Relaxed structures: Fm-3m PbF2(110) on R-3m RbHoS2(10-14)

3 cells of PbF2(110) on 2 of RbHoS2(10-14), with [1-10] along [1-210]; the film is strained by +0.8% and −3.5% in the plane and +1.6% along its normal. The learned potential PET-MAD placed the film on the substrate, for up to three pairs of terminations. DFT then relaxed up to 6 Å on each side of the interface, with the rest of the substrate held and the rest of the film rigid, and the same atoms of each slab alone.

The interface (54 F, 14 Ho, 27 Pb, 14 Rb and 28 S atoms), relaxed in r2SCAN+rVV10:
137
Lattice="4.0225 0 0 0 17.8222 0 0 0 51.2" pbc="T T F"
S 2.013 0.568 6.726
Rb 0.006 6.814 6.68
S 2.013 9.479 6.726
Rb 0.006 15.725 6.68
Ho 0 2.296 7.165
S 2.012 4.207 7.154
Ho 0 11.207 7.165
S 2.012 13.118 7.154
S 0.001 2.391 9.808
S 0.001 11.302 9.808
Ho 2.011 4.304 9.915
Rb 2.013 8.681 9.907
Ho 2.011 13.215 9.915
Rb 2.013 17.592 9.907
S 0 6.141 10.127
S 0 15.052 10.127
S 2.011 4.248 12.699
S 2.011 13.16 12.699
Rb 0 1.648 12.927
Ho 0 6.104 12.927
Rb 0 10.559 12.927
Ho 0 15.015 12.927
S 2.011 7.959 13.155
S 2.011 16.87 13.155
S 0 6.064 15.672
S 0 14.975 15.672
Rb 2.011 3.464 15.9
Ho 2.011 7.919 15.9
Rb 2.011 12.375 15.9
Ho 2.011 16.831 15.9
S 0 0.863 16.127
S 0 9.774 16.127
S 2.011 7.88 18.645
S 2.011 16.791 18.645
Ho 0 0.824 18.873
Rb 0 5.28 18.873
Ho 0 9.735 18.873
Rb 0 14.191 18.873
S 2.011 2.679 19.1
S 2.011 11.59 19.1
S 0 9.698 21.608
S 0 0.815 21.668
Ho 2.011 11.552 21.809
Rb 2.011 16.047 21.845
Ho 2.011 2.655 21.876
Rb 2.011 7.115 21.862
S 0 13.408 21.999
S 0 4.507 22.112
S 2.011 11.521 24.541
S 2.011 2.71 24.697
Ho 0 13.304 24.711
Rb 0 9.064 24.812
Ho 0 4.675 24.873
S 2.012 15.183 24.945
S 2.011 6.447 25.111
Rb 0 0.004 25.161
F 0 13.232 26.905
F 0 4.186 27.023
F 0 1.259 27.608
Pb 2.011 2.668 27.59
Pb 2.011 14.694 27.621
Pb 2.01 8.406 27.691
F 4.021 9.941 27.656
F 0 16.138 27.658
F 4.02 7.132 27.907
Pb 0.001 11.467 29.573
F 2.01 1.236 29.716
F 2.012 4.128 29.661
Pb 0.002 5.606 29.73
F 2.014 7.126 29.738
F 2.012 9.934 29.701
F 2.012 12.94 29.725
Pb 4.021 17.532 29.705
F 2.01 16.088 29.793
F 4.021 7.04 31.742
F 0 10.12 31.696
Pb 2.013 2.629 31.836
F 0.002 4.177 31.846
Pb 2.011 8.601 31.825
F 4.02 12.962 31.813
Pb 2.01 14.493 31.794
F 4.022 16.038 31.832
F 0.001 1.151 31.856
F 2.008 1.188 33.931
F 2.013 4.097 33.931
Pb 4.022 5.614 33.931
F 2.008 7.129 33.931
F 2.013 10.038 33.931
Pb 4.022 11.555 33.931
F 2.008 13.069 33.931
F 2.013 15.979 33.931
Pb 4.022 17.495 33.931
F 0.002 1.127 36.048
Pb 2.01 2.643 36.048
F 4.019 4.158 36.048
F 0.002 7.068 36.048
Pb 2.01 8.584 36.048
F 4.019 10.099 36.048
F 0.002 13.008 36.048
Pb 2.01 14.525 36.048
F 4.019 16.04 36.048
F 2.008 1.188 38.165
F 2.013 4.097 38.164
Pb 4.022 5.614 38.164
F 2.008 7.129 38.165
F 2.013 10.038 38.164
Pb 4.022 11.555 38.164
F 2.008 13.069 38.165
F 2.013 15.979 38.164
Pb 4.022 17.495 38.164
F 0.002 1.135 40.274
Pb 2.008 2.642 40.259
F 4.021 4.145 40.27
F 0.002 7.076 40.274
Pb 2.008 8.583 40.259
F 4.021 10.085 40.27
F 0.002 13.017 40.274
Pb 2.008 14.524 40.259
F 4.021 16.026 40.27
F 2.01 1.258 42.495
F 2.009 4.025 42.491
Pb 4.02 5.612 42.517
F 2.01 7.198 42.495
F 2.009 9.966 42.491
Pb 4.02 11.553 42.517
F 2.01 13.139 42.495
F 2.009 15.907 42.491
Pb 4.02 17.493 42.517
F 4.021 1.206 44.396
Pb 2.005 2.642 44.438
F 0.003 4.077 44.387
F 4.021 7.147 44.396
Pb 2.005 8.583 44.438
F 0.003 10.018 44.387
F 4.021 13.088 44.396
Pb 2.005 14.524 44.438
F 0.003 15.959 44.387

The strained slab of Fm-3m PbF2(110) alone (54 F and 27 Pb atoms), relaxed in r2SCAN+rVV10:
81
Lattice="4.0225 0 0 0 17.8222 0 0 0 30.24" pbc="T T F"
F 4.022 1.221 6.81
Pb 2.009 2.66 6.762
F 4.021 4.093 6.813
F 0.004 7.162 6.812
Pb 2.016 8.598 6.755
F 0.009 10.04 6.805
F 4.019 13.11 6.813
Pb 2.01 14.539 6.762
F 0.004 15.971 6.811
F 2.011 1.279 8.684
F 2.016 4.036 8.685
Pb 0.006 5.629 8.669
F 2.019 7.224 8.682
F 2.01 9.977 8.683
Pb 4.022 11.568 8.669
F 2.012 13.159 8.681
F 2.006 15.922 8.682
Pb 4.02 17.51 8.669
F 0.003 1.154 10.898
Pb 2.014 2.66 10.918
F 0.005 4.165 10.907
F 0.007 7.094 10.902
Pb 2.016 8.6 10.918
F 0.005 10.104 10.905
F 0.006 13.035 10.9
Pb 2.015 14.54 10.916
F 0.004 16.046 10.903
F 2.008 1.206 13.004
F 2.014 4.115 13.003
Pb 0 5.632 13.003
F 2.008 7.146 13.004
F 2.014 10.056 13.003
Pb 0 11.572 13.003
F 2.008 13.087 13.004
F 2.014 15.997 13.003
Pb 0 17.513 13.003
F 0.002 1.145 15.12
Pb 2.011 2.661 15.12
F 4.019 4.176 15.12
F 0.002 7.086 15.12
Pb 2.011 8.602 15.12
F 4.019 10.117 15.12
F 0.002 13.026 15.12
Pb 2.011 14.543 15.12
F 4.019 16.058 15.12
F 2.008 1.206 17.237
F 2.014 4.115 17.237
Pb 0 5.632 17.237
F 2.008 7.146 17.237
F 2.014 10.056 17.237
Pb 0 11.572 17.237
F 2.008 13.087 17.237
F 2.014 15.997 17.237
Pb 0 17.513 17.237
F 0.002 1.153 19.346
Pb 2.008 2.66 19.331
F 4.021 4.162 19.342
F 0.002 7.094 19.346
Pb 2.008 8.601 19.331
F 4.021 10.103 19.342
F 0.002 13.034 19.346
Pb 2.008 14.541 19.331
F 4.021 16.044 19.342
F 2.01 1.275 21.567
F 2.01 4.043 21.563
Pb 4.021 5.63 21.59
F 2.01 7.216 21.567
F 2.01 9.984 21.563
Pb 4.021 11.57 21.59
F 2.01 13.157 21.567
F 2.01 15.925 21.563
Pb 4.021 17.511 21.59
F 4.021 1.224 23.468
Pb 2.005 2.66 23.51
F 0.003 4.095 23.46
F 4.021 7.165 23.468
Pb 2.005 8.601 23.51
F 0.003 10.036 23.46
F 4.021 13.105 23.468
Pb 2.005 14.541 23.51
F 0.003 15.976 23.46
